Relaxed point defects in TiFeCo (Imma)

Each is one defect in a periodic cell, named by the atoms that it adds and removes. Nearby atoms may have rearranged, and its site needn't be the most stable one. Unless it was free, the lattice is the bulk crystal's, which may come from another functional.

One Ti vacancy (Co16Fe16Ti15, net moment 45.1 μB), relaxed in r2SCAN:
47
Lattice="4.8317 4.8141 -6.6749 -4.8317 4.8141 -6.6749 -4.8317 4.8141 6.6749" pbc="T T T"
Co -1.205 8.421 -11.664
Fe -0.011 9.6 -9.996
Ti -2.43 8.347 -9.138
Co -3.62 10.839 -8.318
Co -1.224 10.83 -8.326
Ti -0.017 8.362 -7.454
Fe 2.423 4.813 -6.67
Fe 2.421 7.195 -6.665
Fe -2.423 9.608 -6.674
Fe -2.443 7.05 -6.613
Ti -4.83 10.864 -5.923
Fe -4.868 5.999 -5.788
Ti 0.021 5.979 -5.805
Co -3.608 3.7 -5.053
Co 1.201 3.603 -4.99
Co -1.229 3.679 -5.048
Co -6.035 8.411 -5.004
Co -3.619 8.412 -5.013
Co -1.224 8.406 -5.016
Co 1.2 8.409 -5.005
Ti -2.487 5.954 -4.175
Ti -2.43 10.894 -4.212
Ti 2.474 5.972 -4.14
Fe -0.003 4.79 -3.313
Fe -4.828 7.213 -3.342
Fe 0.001 7.219 -3.329
Fe -4.832 9.641 -3.343
Fe -4.838 12.025 -3.339
Ti -2.393 8.445 -2.554
Ti -2.416 3.61 -2.474
Ti -7.254 8.465 -2.539
Co -3.634 6.017 -1.655
Co -1.204 6.028 -1.652
Co -3.636 10.827 -1.673
Co -1.217 10.836 -1.684
Co -8.445 10.746 -1.615
Co -6.068 10.736 -1.615
Ti -4.801 8.439 -0.839
Ti 0.01 8.583 -0.754
Ti 0.004 3.458 -0.734
Fe -2.42 4.803 0.004
Fe -2.415 7.231 0.004
Fe -7.244 7.352 -0.039
Ti -4.852 6.038 0.78
Ti -2.429 6.017 2.468
Fe -4.843 4.83 3.326
Fe -4.842 7.216 3.334

One Fe vacancy (Co16Fe15Ti16, net moment 39.9 μB), relaxed in r2SCAN:
47
Lattice="4.8317 4.8141 -6.6749 -4.8317 4.8141 -6.6749 -4.8317 4.8141 6.6749" pbc="T T T"
Co -1.187 8.501 -11.64
Fe 0 7.355 -9.974
Ti -2.434 8.449 -9.168
Co -1.187 10.756 -8.385
Co -3.619 6.025 -8.346
Co -3.619 10.834 -8.335
Ti 0 8.467 -7.468
Fe -2.416 7.221 -6.675
Fe -2.419 9.646 -6.664
Ti -4.832 5.976 -5.882
Ti 0 5.977 -5.903
Ti -4.832 10.897 -5.805
Co -3.644 3.687 -4.965
Co -6.029 8.418 -4.992
Co -3.634 8.418 -4.992
Co -1.212 8.418 -5.004
Co 1.212 8.418 -5.004
Ti -2.398 5.994 -4.182
Ti 2.398 5.994 -4.182
Ti -2.418 10.864 -4.127
Fe -4.832 7.088 -3.375
Fe 0 2.422 -3.333
Fe 0 4.814 -3.337
Fe 0 7.206 -3.342
Fe -4.832 9.628 -3.337
Ti -2.398 3.634 -2.493
Ti -7.245 8.393 -2.547
Ti -2.418 8.393 -2.547
Co -1.212 1.211 -1.671
Co -3.644 5.941 -1.71
Co -1.213 6.02 -1.66
Co -6.029 10.838 -1.683
Co -3.634 10.838 -1.683
Ti -4.832 8.359 -0.869
Ti 0 8.417 -0.859
Ti 0 3.651 -0.772
Fe -2.416 2.407 0
Fe -2.412 4.832 0.011
Fe -7.247 7.221 0
Fe -2.416 7.221 0
Fe -7.244 9.61 -0.011
Fe -2.419 9.61 -0.011
Ti -4.832 6.026 0.859
Co -6.045 8.423 1.66
Co -3.619 8.423 1.66
Ti -2.414 6.05 2.547
Fe -4.832 4.814 3.337

One Co vacancy (Co15Fe16Ti16, net moment 40.2 μB), relaxed in r2SCAN:
47
Lattice="4.8317 4.8141 -6.6749 -4.8317 4.8141 -6.6749 -4.8317 4.8141 6.6749" pbc="T T T"
Co 1.198 8.429 -11.676
Fe -0.011 7.227 -10.02
Ti -2.403 8.449 -9.181
Co 1.208 6.018 -8.344
Ti -0.011 8.406 -7.486
Fe 2.427 4.808 -6.667
Fe -2.412 7.223 -6.674
Fe -2.433 9.631 -6.679
Fe -2.433 12.032 -6.679
Ti -4.798 6.018 -5.862
Ti -4.911 10.832 -5.855
Ti 0.041 6.018 -5.839
Co -1.208 3.611 -5.006
Co 3.624 3.611 -5.006
Co -3.634 8.42 -5.001
Co -1.208 8.425 -5.006
Ti -2.382 6.018 -4.195
Ti 2.495 6.018 -4.157
Ti -2.457 10.832 -4.174
Fe -0.004 2.409 -3.338
Fe -4.756 4.821 -3.256
Fe 0.017 4.817 -3.334
Fe -4.756 7.215 -3.256
Fe 0.017 7.218 -3.334
Fe -4.843 9.622 -3.345
Fe -0.004 9.626 -3.338
Ti -2.405 3.592 -2.527
Ti -7.235 8.4 -2.506
Ti -2.405 8.443 -2.527
Co -1.204 1.204 -1.658
Co 1.208 1.204 -1.669
Co -1.306 6.018 -1.738
Co 1.208 6.018 -1.669
Co -6.043 10.832 -1.679
Co -5.941 6.018 -1.599
Ti -0.013 3.635 -0.832
Ti -4.843 8.443 -0.811
Ti -0.013 8.4 -0.832
Fe -2.491 4.821 -0.082
Fe -2.491 7.215 -0.082
Fe -2.405 2.413 0.008
Fe -7.244 9.626 0
Ti -4.865 6.018 0.858
Co -3.614 3.615 1.663
Co -1.208 3.611 1.669
Co -3.614 8.42 1.663
Ti -2.45 6.018 2.525
